Relaxed point defects in ZnCu2O2 (P3121)

Each is one defect in a periodic cell, named by the atoms that it adds and removes. Nearby atoms may have rearranged, and its site needn't be the most stable one. Unless it was free, the lattice is the bulk crystal's, which may come from another functional.

Zn in place of one Cu atom (Cu71O72Zn37, charge +1), relaxed in r2SCAN:
180
Lattice="11.2733 0 -6.6025 -5.6367 9.763 -6.6025 5.6367 9.763 6.6025" pbc="T T T"
Cu 5.263 10.42 -12.118
O 6.923 11.237 -11.69
Zn 2.53 9.769 -11.008
O 6.923 8.361 -10.251
Cu 5.255 9.15 -9.91
Cu 6.706 11.696 -9.917
Cu 8.096 14.04 -9.907
O 3.733 10.173 -9.482
Zn 7.183 7.028 -8.824
Zn 4.332 11.998 -8.821
O 3.42 6.733 -8.119
O 9.056 6.732 -8.122
O 0.608 11.61 -8.117
O 6.243 11.616 -8.117
O 9.066 16.505 -8.112
Cu 6.278 4.867 -7.704
Cu 9.178 4.876 -7.715
Cu -2.165 9.759 -7.704
Cu 0.715 9.763 -7.706
Cu 3.473 9.763 -7.703
Zn 6.424 9.762 -7.705
Cu 9.122 9.765 -7.706
Cu 6.282 14.662 -7.701
Cu 9.187 14.659 -7.7
O 9.057 3.029 -7.301
O 0.611 7.917 -7.285
O 6.242 7.908 -7.292
O 3.42 12.792 -7.288
O 9.059 12.802 -7.295
Zn 7.182 2.67 -6.608
Zn 4.331 7.531 -6.585
Zn 10.007 7.537 -6.602
Zn -1.273 7.556 -6.609
Zn 1.534 12.447 -6.601
Zn 7.186 12.5 -6.594
Zn 10.008 17.326 -6.598
O 6.542 4.48 -5.919
O 9.325 9.346 -5.941
O -1.907 9.363 -5.915
O 3.728 9.353 -5.925
O 6.537 14.271 -5.912
Cu 9.533 3.02 -5.519
Cu 2.443 5.505 -5.501
Cu 8.083 5.504 -5.505
Cu 6.702 7.835 -5.488
Cu 1.063 7.892 -5.496
Cu -0.373 10.406 -5.501
Cu 5.247 10.382 -5.501
Cu 10.879 10.38 -5.516
Cu -1.743 12.787 -5.508
Cu 3.887 12.783 -5.505
Cu 9.528 12.772 -5.51
Cu 2.44 15.292 -5.499
Cu 8.083 15.3 -5.499
Cu 6.711 17.664 -5.502
O 6.919 11.168 -5.164
O 6.93 1.457 -5.084
O -1.527 6.337 -5.088
O 4.112 6.316 -5.076
O 9.735 6.333 -5.083
O 1.296 11.213 -5.087
O 12.542 11.202 -5.098
O 4.104 16.104 -5.082
O 9.756 16.103 -5.079
Zn -0.28 4.875 -4.411
Zn 5.357 4.856 -4.393
Zn 11.004 4.9 -4.411
Zn 8.176 9.735 -4.383
Zn -3.094 9.795 -4.427
Zn 2.525 9.754 -4.4
Zn 10.987 14.632 -4.412
Zn -0.275 14.663 -4.401
Zn 5.345 14.66 -4.394
O 4.101 3.418 -3.72
O 9.755 3.445 -3.733
O 1.268 8.318 -3.711
O 6.92 8.294 -3.715
O 12.564 8.313 -3.726
O -1.525 13.208 -3.723
O 4.114 13.187 -3.723
O 9.739 13.181 -3.723
O 6.938 18.076 -3.713
Cu 6.708 11.61 -3.365
Cu 6.707 1.873 -3.301
Cu 2.441 4.243 -3.304
Cu 8.086 4.255 -3.304
Cu -1.744 6.748 -3.305
Cu 3.887 6.735 -3.291
Cu 9.524 6.75 -3.296
Cu -0.393 9.149 -3.293
Cu 5.259 9.112 -3.296
Cu 10.904 9.128 -3.308
Cu 1.075 11.634 -3.302
Cu 12.336 11.619 -3.31
Cu 2.452 14.018 -3.304
Cu 8.082 14.006 -3.313
Cu 13.718 13.993 -3.318
Cu 3.884 16.519 -3.296
Cu 9.527 16.508 -3.297
Cu 5.269 18.894 -3.308
O 0.901 5.28 -2.893
O 6.542 5.276 -2.883
O 12.182 5.287 -2.884
O -1.944 10.187 -2.87
O 3.729 10.161 -2.902
O 9.361 10.158 -2.891
O 0.911 15.046 -2.882
O 6.548 15.036 -2.889
O 12.17 15.015 -2.891
Zn 4.359 2.199 -2.2
Zn 1.538 7.081 -2.203
Zn 7.174 7.079 -2.18
Zn 12.827 7.097 -2.202
Zn -1.26 11.996 -2.21
Zn 4.368 11.966 -2.203
Zn 9.998 11.964 -2.198
Zn 7.17 16.842 -2.201
Zn 1.532 16.854 -2.18
O 6.261 11.611 -1.57
O 0.604 1.843 -1.525
O 3.416 6.736 -1.51
O 9.059 6.732 -1.512
O 0.601 11.612 -1.515
O 11.878 11.611 -1.522
O 3.416 16.494 -1.511
Cu 0.649 4.882 -1.107
Cu 3.54 4.885 -1.105
Cu 6.283 4.88 -1.096
Cu 9.174 4.885 -1.096
Cu 0.727 9.766 -1.106
Cu 3.475 9.765 -1.111
Cu 6.362 9.769 -1.111
Cu 9.107 9.762 -1.1
Cu 11.997 9.763 -1.101
Cu 14.746 9.759 -1.093
Cu 0.656 14.643 -1.1
Cu 3.543 14.643 -1.105
Cu 6.286 14.64 -1.104
Cu 9.171 14.641 -1.106
O 3.424 3.035 -0.689
O 0.595 7.921 -0.694
O 6.235 7.924 -0.68
O 11.878 7.913 -0.685
O 3.422 12.793 -0.696
O 9.052 12.793 -0.693
O 0.624 17.683 -0.638
Zn 1.541 2.687 -0.022
Zn 4.359 7.563 0.004
Zn 9.998 7.563 0.004
Zn 1.548 12.439 0.001
Zn 7.17 12.434 -0.022
O 0.91 4.49 0.679
O 6.544 4.486 0.688
O 3.72 9.373 0.675
O 9.363 9.369 0.685
O 15.008 9.368 0.699
O 0.909 14.246 0.684
O 6.54 14.239 0.677
Cu 2.446 5.529 1.095
Cu 1.071 7.896 1.091
Cu 6.704 7.9 1.108
Cu 5.262 10.402 1.095
Cu 10.901 10.404 1.101
Cu 3.895 12.77 1.087
Cu 9.518 12.768 1.095
Cu 2.446 15.283 1.099
Cu 1.073 17.681 1.156
O 4.107 6.342 1.522
O 6.928 11.214 1.502
Zn 2.54 9.768 2.195
Zn 8.174 9.764 2.2
O 6.929 8.312 2.897
O 4.11 13.187 2.875
Cu 3.899 6.764 3.307
Cu 5.268 9.136 3.302
Cu 6.706 11.628 3.289
O 3.721 10.154 3.72
O 9.364 10.156 3.717
Zn 4.363 11.96 4.391
Cu 6.37 9.761 5.507

One Cu vacancy (Cu71O72Zn36, charge -1), relaxed in r2SCAN:
179
Lattice="11.2733 0 -6.6025 -5.6367 9.763 -6.6025 5.6367 9.763 6.6025" pbc="T T T"
Cu 5.286 10.386 -12.098
Zn 2.546 9.769 -11.012
O 6.917 8.303 -10.332
Cu 5.264 9.132 -9.911
Cu 6.727 11.59 -9.894
Cu 8.106 13.957 -9.893
O 3.724 10.177 -9.493
Zn 7.202 7.104 -8.812
Zn 4.381 11.984 -8.815
O 3.431 6.735 -8.114
O 9.064 6.753 -8.114
O 0.61 11.616 -8.118
O 6.244 11.606 -8.112
O 9.065 16.481 -8.115
Cu 6.311 4.894 -7.694
Cu 9.215 4.908 -7.686
Cu -2.169 9.757 -7.71
Cu 0.726 9.764 -7.698
Cu 3.474 9.77 -7.704
Cu 6.308 9.761 -7.701
Cu 6.304 14.633 -7.724
Cu 9.203 14.62 -7.715
O 9.08 3.047 -7.288
O 0.605 7.906 -7.304
O 6.248 7.915 -7.287
O 3.421 12.803 -7.301
O 9.059 12.774 -7.294
Zn 9.87 7.82 -6.692
Zn 7.202 2.69 -6.593
Zn -1.27 7.549 -6.604
Zn 4.374 7.564 -6.594
Zn 1.544 12.439 -6.595
Zn 7.197 12.427 -6.596
Zn 10.008 17.316 -6.605
O 6.582 4.503 -5.908
O -1.927 9.34 -5.938
O 3.72 9.369 -5.915
O 9.441 9.527 -5.947
O 6.55 14.247 -5.934
Cu 9.561 3.036 -5.505
Cu 2.461 5.514 -5.495
Cu 8.121 5.566 -5.518
Cu 1.096 7.881 -5.523
Cu 6.74 7.933 -5.508
Cu -0.381 10.365 -5.492
Cu 5.263 10.407 -5.499
Cu 10.973 10.454 -5.497
Cu -1.751 12.724 -5.453
Cu 3.895 12.776 -5.516
Cu 9.545 12.768 -5.511
Cu 2.444 15.276 -5.507
Cu 8.094 15.274 -5.514
Cu 6.72 17.654 -5.516
O 6.936 1.46 -5.084
O -1.51 6.322 -5.086
O 4.126 6.335 -5.077
O 9.766 6.431 -5.147
O -4.314 11.178 -5.077
O 1.28 11.212 -5.089
O 6.921 11.226 -5.074
O 4.114 16.094 -5.103
O 9.752 16.098 -5.085
Zn 8.251 9.782 -4.474
Zn -0.265 4.876 -4.398
Zn 5.378 4.887 -4.402
Zn 10.986 4.963 -4.426
Zn 2.539 9.786 -4.392
Zn -0.303 14.561 -4.375
Zn 5.366 14.642 -4.417
Zn 11.009 14.651 -4.406
Zn -3.027 9.744 -4.327
O 4.133 3.428 -3.71
O 9.773 3.462 -3.722
O 1.36 8.271 -3.74
O 6.966 8.348 -3.723
O 12.556 8.304 -3.715
O -1.52 13.091 -3.656
O 4.118 13.193 -3.729
O 9.759 13.207 -3.72
O 6.936 18.075 -3.73
Cu 9.535 6.793 -3.351
Cu 6.72 1.878 -3.297
Cu 2.471 4.252 -3.293
Cu 8.106 4.275 -3.316
Cu -1.725 6.762 -3.296
Cu 3.903 6.751 -3.288
Cu -0.304 9.076 -3.306
Cu 5.293 9.145 -3.307
Cu 10.898 9.158 -3.315
Cu 1.026 11.631 -3.302
Cu 6.727 11.627 -3.288
Cu 12.379 11.647 -3.281
Cu 2.447 14 -3.315
Cu 8.093 14.018 -3.309
Cu 13.743 14.028 -3.292
Cu 3.896 16.508 -3.316
Cu 9.538 16.517 -3.299
Cu 5.277 18.9 -3.306
O 0.924 5.27 -2.881
O 6.557 5.289 -2.881
O 12.208 5.262 -2.905
O -1.84 9.996 -2.85
O 3.746 10.16 -2.883
O 9.353 10.182 -2.865
O 0.908 15.035 -2.895
O 6.547 15.045 -2.892
O 12.191 15.049 -2.881
Zn 4.361 2.209 -2.178
Zn 1.535 7.086 -2.174
Zn 7.196 7.102 -2.22
Zn 12.82 7.073 -2.215
Zn 4.372 11.967 -2.208
Zn 10.012 11.975 -2.207
Zn 1.546 16.837 -2.207
Zn 7.192 16.85 -2.211
Zn -1.406 11.706 -2.114
O 9.078 6.736 -1.553
O 0.613 1.852 -1.506
O 3.426 6.716 -1.505
O 0.579 11.605 -1.511
O 6.25 11.613 -1.504
O 11.888 11.624 -1.499
O 3.432 16.489 -1.529
Cu 0.665 4.876 -1.092
Cu 3.552 4.869 -1.076
Cu 6.295 4.887 -1.095
Cu 9.182 4.892 -1.114
Cu 0.764 9.765 -1.101
Cu 3.476 9.756 -1.097
Cu 6.367 9.759 -1.095
Cu 9.108 9.766 -1.093
Cu 11.999 9.764 -1.111
Cu 14.749 9.761 -1.102
Cu 0.655 14.636 -1.106
Cu 3.545 14.639 -1.109
Cu 6.297 14.642 -1.104
Cu 9.19 14.648 -1.097
O 0.581 7.925 -0.693
O 6.247 7.903 -0.693
O 11.885 7.911 -0.697
O 3.428 12.791 -0.693
O 9.075 12.798 -0.68
O 0.609 17.674 -0.698
O 3.433 3.022 -0.649
Zn 1.549 2.668 0.026
Zn 4.367 7.541 0.009
Zn 10.002 7.552 -0.023
Zn 1.535 12.434 -0.024
Zn 7.195 12.435 0.005
O 0.911 4.475 0.693
O 6.539 4.479 0.69
O 3.748 9.349 0.689
O 9.375 9.355 0.687
O 15.009 9.365 0.683
O 0.921 14.248 0.681
O 6.559 14.242 0.683
Cu 2.456 5.497 1.126
Cu 1.031 7.885 1.098
Cu 6.72 7.885 1.091
Cu 5.278 10.393 1.106
Cu 10.911 10.399 1.097
Cu 3.898 12.772 1.094
Cu 9.547 12.781 1.105
Cu 2.459 15.279 1.103
Cu 1.087 17.663 1.087
O 4.133 6.301 1.524
O 1.368 11.249 1.541
O 6.943 11.213 1.526
Zn 2.542 9.732 2.196
Zn 8.186 9.755 2.2
O 6.939 8.303 2.879
O 4.123 13.188 2.882
Cu 3.902 6.721 3.305
Cu 5.276 9.125 3.298
Cu 6.725 11.632 3.312
O 3.734 10.156 3.714
O 9.372 10.168 3.713
Zn 4.37 11.968 4.401
Cu 6.37 9.762 5.502
